Relaxed structures: C2/c Al2Ge2O7(110) on F-43m InP(110)

2 cells of Al2Ge2O7(110) on 4 of InP(110), with [1-12] along [1-1-1]; the film is strained by +3.2% and −4.1% in the plane and +0.3% along its normal. The learned potential PET-MAD placed the film on the substrate, for up to three pairs of terminations. DFT then relaxed up to 6 Å on each side of the interface, with the rest of the substrate held and the rest of the film rigid, and the same atoms of each slab alone.

The interface (32 Al, 32 Ge, 44 In, 112 O and 44 P atoms), relaxed in r2SCAN+rVV10:
264
Lattice="8.3241 5.886 0 -8.3241 5.886 0 0 0 56" pbc="T T F"
P -2.083 4.235 6.673
P 2.079 4.235 6.673
P -2.083 10.121 6.673
P 2.079 10.121 6.673
In -4.165 5.468 7.334
In -0.003 5.468 7.334
In 4.159 5.468 7.334
In -0.003 11.354 7.334
In -2.079 2.93 8.893
In 2.084 2.93 8.893
In -2.079 8.816 8.893
In 2.084 8.816 8.893
P 0.002 1.466 8.993
P -4.16 7.352 8.993
P 0.002 7.352 8.993
P 4.164 7.352 8.993
P -2.08 4.383 11.027
P 2.082 4.383 11.027
P -2.08 10.269 11.027
P 2.082 10.269 11.027
In -4.16 5.865 11.087
In 0.002 5.865 11.087
In 4.164 5.865 11.087
In 0.002 11.752 11.087
P 0 1.472 13.133
In -2.081 2.943 13.133
In 2.081 2.943 13.133
P -4.162 7.357 13.133
P 0 7.358 13.133
P 4.162 7.357 13.133
In -2.081 8.829 13.133
In 2.081 8.829 13.133
In 0 0 15.214
P -6.243 4.414 15.214
P -2.081 4.415 15.214
P 2.081 4.415 15.214
P 6.243 4.414 15.214
In -4.162 5.886 15.214
In 0 5.886 15.214
In 4.162 5.886 15.214
P 0 1.472 17.295
In -2.081 2.943 17.295
In 2.081 2.943 17.295
P -4.162 7.357 17.295
P 0 7.358 17.295
P 4.162 7.357 17.295
In -2.081 8.829 17.295
In 2.081 8.829 17.295
In 0 0 19.376
P -6.243 4.414 19.376
P -2.081 4.415 19.376
P 2.081 4.415 19.376
P 6.243 4.414 19.376
In -4.162 5.886 19.376
In 0 5.886 19.376
In 4.162 5.886 19.376
P 0 1.472 21.457
In -2.081 2.943 21.457
In 2.081 2.943 21.457
P -4.162 7.357 21.457
P 0 7.358 21.457
P 4.162 7.357 21.457
In -2.081 8.829 21.457
In 2.081 8.829 21.457
P -6.233 4.511 23.443
In -0.034 0.037 23.55
P 2.083 4.412 23.531
In -0.012 5.883 23.529
In 4.177 5.87 23.517
P -2.079 10.288 23.523
P -2.072 4.382 23.593
In -4.106 5.929 23.627
In 2.138 8.808 25.372
In 2.082 2.904 25.596
P 4.207 7.398 25.58
P 0.003 7.451 25.586
In -2.172 8.835 25.609
P -0.022 1.44 25.658
In -2.056 3.042 25.814
P -4.177 7.307 25.827
In 0.101 5.59 27.271
P -5.989 4.465 27.401
In 3.8 5.78 27.467
P 6.088 4.543 27.613
In 0.097 11.521 27.607
P 2.004 4.092 27.812
P -1.964 4.421 27.993
In -3.944 5.936 28.153
O 2.375 7.121 28.935
O -2.449 9.451 28.858
Ge -1.312 1.807 29.145
Ge 2.548 8.918 29.135
O 0.14 0.529 29.566
O -4.238 3.237 29.898
O 5.673 6.722 30.096
O 1.106 9.242 30.115
O -4.173 5.902 30.386
O -1.462 7.466 30.436
O -0.323 2.777 30.478
O 2.795 4.679 30.533
Al 2.162 6.259 30.473
Al -2.054 9.066 30.471
Al 0.694 1.357 31.038
Al -3.49 4.332 31.064
O 2.415 1.994 31.264
O -1.743 4.87 31.352
O -1.041 10.133 31.511
O 0.815 6.449 31.631
Ge 4.949 7.149 31.612
O 3.148 7.224 31.599
Ge 0.741 10.025 31.625
Ge 3.213 3.506 31.706
Ge -0.967 6.404 31.685
O -3.337 9.335 31.681
O -6.862 5.729 31.807
Al -5.085 6.316 31.897
O -2.761 2.855 32.051
Al -0.999 3.31 32.061
O -0.374 1.601 32.547
O -4.587 4.626 32.506
O 5.199 5.986 32.838
Al 6.107 4.538 32.902
Al 1.956 7.503 32.939
O 1.053 8.966 32.914
O -4.245 7.168 33.229
O -0.066 4.219 33.261
O -1.358 6.856 33.321
O 2.801 3.863 33.355
O 3.352 8.13 34.05
O -0.794 11.037 34.019
Ge -4.521 3.961 34.144
Ge 1.384 4.564 34.091
Ge -2.796 7.509 34.077
Ge -0.358 0.978 34.183
O 1.782 6.285 34.247
O -2.384 9.23 34.247
O 1.158 1.34 34.867
O -3.004 4.283 34.867
O -1.734 1.704 34.963
O -5.896 4.647 34.963
Al 3.195 6.945 35.397
Al -0.967 9.888 35.397
O 4.092 5.476 35.514
O -0.07 8.419 35.514
O 1.387 3.932 35.742
O -2.775 6.875 35.742
Al 1.956 2.212 36.161
Al -2.206 5.155 36.161
O 3.701 2.781 36.362
O -0.461 5.724 36.362
O 4.326 8.046 36.529
O 0.164 10.989 36.529
Ge -2.226 2.078 36.589
Ge -6.388 5.021 36.589
Ge 4.447 4.346 36.735
Ge 0.285 7.289 36.735
O 2.058 7.204 36.795
O -2.104 10.147 36.795
O -1.475 3.64 36.963
O -5.637 6.583 36.963
Al 0.269 4.209 37.166
Al -3.893 7.152 37.166
O 0.84 2.49 37.586
O -3.322 5.433 37.586
O 6.457 6.833 37.808
O 2.295 9.776 37.808
Al 7.351 5.363 37.927
Al 3.189 8.306 37.927
O 3.951 4.716 38.361
O -0.211 7.659 38.361
O 1.061 5.078 38.466
O -3.101 8.021 38.466
O -3.751 3.086 39.077
O -7.913 6.029 39.077
Ge 0.861 1.847 39.232
Ge -3.301 4.79 39.232
Ge 2.583 5.434 39.156
Ge -1.579 8.377 39.156
O 3.034 7.138 39.306
O -1.128 10.081 39.306
O 2.381 2.2 39.926
O -1.781 5.143 39.926
O -0.511 2.563 40.022
O -4.673 5.506 40.022
Al 4.418 7.804 40.456
Al 0.256 10.747 40.456
O 5.315 6.336 40.573
O 1.153 9.279 40.573
O 2.61 4.792 40.801
O -1.552 7.735 40.801
Al 3.178 3.072 41.22
Al -0.983 6.015 41.22
O 4.923 3.641 41.421
O 0.762 6.584 41.421
Ge -1.003 2.938 41.648
O -2.775 3.019 41.588
Ge -5.165 5.88 41.648
O -6.937 5.962 41.588
Ge 5.67 5.205 41.794
Ge 1.508 8.148 41.794
O 3.28 8.064 41.854
O -0.881 11.007 41.854
O -0.252 4.5 42.022
O -4.414 7.443 42.022
Al 1.492 5.068 42.226
Al -2.67 8.011 42.226
O 2.063 3.35 42.645
O -2.099 6.293 42.645
O -0.644 1.807 42.868
O -4.806 4.75 42.868
Al 0.25 0.337 42.986
Al -3.912 3.28 42.986
O 5.174 5.575 43.42
O 1.012 8.518 43.42
O 2.284 5.938 43.525
O -1.878 8.881 43.525
O -2.491 3.919 44.129
O -6.653 6.862 44.129
Ge 3.801 6.262 44.237
Ge -0.361 9.205 44.237
Ge 2.098 2.7 44.29
Ge -2.064 5.643 44.29
O 4.272 7.989 44.368
O 0.11 10.932 44.368
O 3.641 3.053 44.913
O -0.522 5.996 44.913
O 0.687 3.297 45.14
O -3.475 6.24 45.14
Al -2.625 2.706 45.449
Al -6.787 5.649 45.449
O -1.657 1.275 45.575
O -5.819 4.218 45.575
O 3.903 5.686 45.889
O -0.259 8.629 45.889
Al 4.266 3.87 46.361
O 6.101 4.346 46.428
Al 0.104 6.813 46.361
O 1.939 7.289 46.428
O -1.595 3.822 46.697
Ge 6.785 5.909 46.718
O -5.757 6.765 46.697
Ge 2.623 8.852 46.718
Ge 0.225 3.755 46.751
Ge -3.937 6.698 46.751
O -3.855 2.78 46.945
O -8.017 5.723 46.945
O 0.857 5.318 47.135
O -3.305 8.261 47.135
Al 2.641 5.73 47.326
Al -1.521 8.674 47.326
O 3.106 4.097 47.616
O -1.056 7.04 47.616
Al 1.357 1.17 47.974
O 0.468 2.597 47.991
Al -2.805 4.113 47.974
O -3.694 5.54 47.991
O 6.233 6.462 48.288
O 2.071 9.405 48.288
Ge 4.855 7.475 48.581
Ge 0.693 10.418 48.581
O 3.341 6.744 48.658
O -0.821 9.687 48.658
O -2.912 3.032 49.336
O -7.074 5.975 49.336

The strained slab of C2/c Al2Ge2O7(110) alone (32 Al, 32 Ge and 112 O atoms), relaxed in r2SCAN+rVV10:
176
Lattice="8.3241 5.886 0 -8.3241 5.886 0 0 0 33.6" pbc="T T F"
O 2.199 7.283 6.658
O -1.962 10.226 6.658
O 0.105 0.634 7.346
O -4.057 3.577 7.346
Ge 6.92 5.783 7.408
Ge 2.757 8.726 7.408
O 5.54 6.785 7.729
O 1.378 9.729 7.729
O 3.002 4.779 8.013
Al 2.099 6.2 8.019
O -1.16 7.722 8.013
Al -2.063 9.143 8.019
O 0.38 3.28 8.408
O -3.782 6.222 8.408
Al 0.823 1.634 8.674
Al -3.339 4.577 8.674
O 2.609 2.033 8.853
O -1.553 4.976 8.853
O 3.145 7.52 9.062
O -1.017 10.463 9.062
Ge 3.22 3.602 9.237
Ge -0.942 6.545 9.237
O 0.883 6.479 9.299
Ge 4.987 7.338 9.3
O -3.279 9.423 9.299
Ge 0.824 10.281 9.3
O -2.648 3.015 9.582
Al -0.807 3.486 9.64
O -6.81 5.958 9.582
Al -4.969 6.429 9.64
O -0.458 1.666 10.102
O -4.62 4.608 10.102
O 5.108 6.082 10.435
O 0.946 9.025 10.435
Al 6.069 4.647 10.547
Al 1.907 7.59 10.546
O 2.755 4.044 10.855
O -1.407 6.987 10.855
O -0.198 4.295 11.101
O -4.36 7.237 11.101
O 3.344 8.193 11.625
O -0.818 11.136 11.625
Ge 1.35 4.654 11.704
Ge -2.812 7.597 11.704
Ge -0.348 1.092 11.755
Ge -4.51 4.035 11.755
O 1.78 6.378 11.864
O -2.382 9.32 11.864
O 1.166 1.413 12.475
O -2.995 4.356 12.475
O -1.725 1.776 12.571
O -5.887 4.719 12.571
Al 3.203 7.017 13.005
Al -0.959 9.96 13.005
O 4.101 5.548 13.121
O -0.061 8.491 13.121
O 1.395 4.005 13.349
O -2.767 6.948 13.349
Al 1.964 2.285 13.768
Al -2.198 5.228 13.768
O 3.709 2.854 13.97
O -0.453 5.797 13.97
O 4.334 8.118 14.137
O 0.172 11.061 14.137
Ge -2.217 2.15 14.197
Ge -6.379 5.093 14.197
Ge 4.455 4.418 14.342
Ge 0.293 7.361 14.342
O 2.066 7.277 14.403
O -2.096 10.22 14.403
O -1.467 3.713 14.571
O -5.629 6.656 14.571
Al 0.278 4.281 14.774
Al -3.885 7.224 14.774
O 0.848 2.562 15.194
O -3.314 5.506 15.194
O 6.465 6.906 15.416
O 2.303 9.849 15.416
Al 7.359 5.436 15.535
Al 3.197 8.379 15.535
O 3.96 4.788 15.968
O -0.202 7.731 15.968
O 1.069 5.151 16.074
O -3.093 8.094 16.074
O -3.742 3.158 16.684
O -7.904 6.101 16.684
Ge 0.87 1.92 16.839
Ge -3.292 4.863 16.839
Ge 2.592 5.507 16.764
Ge -1.57 8.45 16.764
O 3.042 7.211 16.914
O -1.12 10.154 16.914
O 2.389 2.273 17.534
O -1.773 5.216 17.534
O -0.502 2.636 17.63
O -4.664 5.579 17.63
Al 4.426 7.877 18.064
Al 0.264 10.82 18.064
O 5.324 6.408 18.18
O 1.162 9.351 18.18
O 2.618 4.864 18.409
O -1.544 7.807 18.409
Al 3.187 3.145 18.828
Al -0.975 6.088 18.828
O 4.932 3.713 19.029
O 0.77 6.657 19.029
O -2.767 3.092 19.196
O -6.929 6.035 19.196
Ge -0.994 3.01 19.256
Ge -5.156 5.953 19.256
Ge 5.678 5.278 19.401
Ge 1.516 8.221 19.401
O 3.289 8.136 19.462
O -0.873 11.079 19.462
O -0.244 4.573 19.63
O -4.406 7.516 19.63
Al 1.5 5.141 19.833
Al -2.662 8.084 19.833
O 2.071 3.422 20.253
O -2.091 6.365 20.253
O -0.636 1.879 20.475
O -4.798 4.822 20.475
Al 0.258 0.41 20.594
Al -3.904 3.353 20.594
O 5.183 5.648 21.027
O 1.021 8.591 21.027
O 2.292 6.011 21.133
O -1.87 8.954 21.133
O -2.482 3.992 21.736
O -6.645 6.935 21.736
Ge 3.809 6.335 21.845
Ge -0.353 9.278 21.845
Ge 2.106 2.773 21.898
Ge -2.056 5.716 21.898
O 4.281 8.062 21.976
O 0.119 11.005 21.976
O 3.649 3.126 22.52
O -0.513 6.069 22.52
O 0.696 3.37 22.748
O -3.466 6.313 22.748
Al -2.617 2.779 23.056
Al -6.779 5.722 23.056
O -1.649 1.347 23.183
O -5.811 4.29 23.183
O 3.912 5.759 23.497
O -0.25 8.702 23.497
Al 4.274 3.943 23.968
O 6.11 4.418 24.036
Al 0.112 6.886 23.968
O 1.948 7.361 24.036
O -1.587 3.895 24.305
Ge 6.793 5.981 24.325
O -5.749 6.838 24.305
Ge 2.631 8.924 24.325
Ge 0.234 3.828 24.359
Ge -3.928 6.771 24.359
O -3.846 2.852 24.552
O -8.008 5.795 24.552
O 0.865 5.391 24.742
O -3.297 8.334 24.742
Al 2.649 5.803 24.934
Al -1.513 8.746 24.934
O 3.114 4.17 25.224
O -1.048 7.113 25.224
Al 1.366 1.243 25.581
O 0.477 2.67 25.599
Al -2.796 4.186 25.581
O -3.685 5.613 25.599
O 6.242 6.534 25.895
O 2.079 9.477 25.895
Ge 4.863 7.547 26.188
Ge 0.701 10.49 26.188
O 3.349 6.816 26.265
O -0.813 9.759 26.265
O -2.903 3.104 26.943
O -7.065 6.047 26.943
